Relaxed crystal structures

Ba3In2P4 (C2/c), relaxed in r2SCAN:
{"group": "C2/c", "cell": {"a": 14.069, "b": 10.915, "c": 7.128, "beta": 90.34}, "sites": [["Ba", "4e", 0, 0.0989, 0.25], ["Ba", "8f", 0.1232, 0.3704, 0.5449], ["In", "8f", 0.2035, 0.1223, 0.9158], ["P", "8f", 0.1168, 0.3249, 0.0264], ["P", "8f", 0.1581, 0.0848, 0.5693]]}

Ba3Tl2P4 (C2/c), relaxed in r2SCAN:
{"group": "C2/c", "cell": {"a": 14.098, "b": 11.034, "c": 7.208, "beta": 89.35}, "sites": [["Ba", "4e", 0, 0.0994, 0.25], ["Ba", "8f", 0.1241, 0.3723, 0.5441], ["Tl", "8f", 0.202, 0.122, 0.9108], ["P", "8f", 0.1143, 0.328, 0.0266], ["P", "8f", 0.1547, 0.0891, 0.5617]]}

Ba3In2P4 (Pnnm), relaxed in r2SCAN:
{"group": "Pnnm", "cell": {"a": 7.497, "b": 16.794, "c": 4.397}, "sites": [["Ba", "2b", 0, 0, 0.5], ["Ba", "4g", 0.3143, 0.2032, 0.5], ["In", "4g", 0.6249, 0.0816, 0], ["P", "4g", 0.279, 0.0665, 0], ["P", "4g", 0.7365, 0.1594, 0.5]]}

Ca3Ga2P4 (Pnnm), relaxed in r2SCAN:
{"group": "Pnnm", "cell": {"a": 6.47, "b": 15.309, "c": 4.009}, "sites": [["Ca", "2b", 0, 0, 0.5], ["Ca", "4g", 0.2846, 0.1973, 0.5], ["Ga", "4g", 0.6305, 0.0852, 0], ["P", "4g", 0.2668, 0.0654, 0], ["P", "4g", 0.7496, 0.164, 0.5]]}

Sr3Ga2P4 (Pnnm), relaxed in r2SCAN:
{"group": "Pnnm", "cell": {"a": 6.949, "b": 15.833, "c": 4.113}, "sites": [["Sr", "2b", 0, 0, 0.5], ["Sr", "4g", 0.3031, 0.2012, 0.5], ["Ga", "4g", 0.6236, 0.0818, 0], ["P", "4g", 0.2819, 0.0637, 0], ["P", "4g", 0.7369, 0.1583, 0.5]]}

Sr3Ga2P4 (Pnnm), relaxed in HSE06:
{"group": "Pnnm", "cell": {"a": 6.956, "b": 15.81, "c": 4.108}, "sites": [["Sr", "2b", 0, 0, 0.5], ["Sr", "4g", 0.3034, 0.2014, 0.5], ["Ga", "4g", 0.623, 0.0817, 0], ["P", "4g", 0.2808, 0.064, 0], ["P", "4g", 0.736, 0.1581, 0.5]]}

Sr3Ga2P4 (C2/c), relaxed in HSE06:
{"group": "C2/c", "cell": {"a": 13.193, "b": 10.213, "c": 6.664, "beta": 90.4}, "sites": [["Sr", "4e", 0, 0.0999, 0.25], ["Sr", "8f", 0.1236, 0.3712, 0.5396], ["Ga", "8f", 0.2037, 0.1207, 0.917], ["P", "8f", 0.1193, 0.3231, 0.0227], ["P", "8f", 0.158, 0.0819, 0.5751]]}
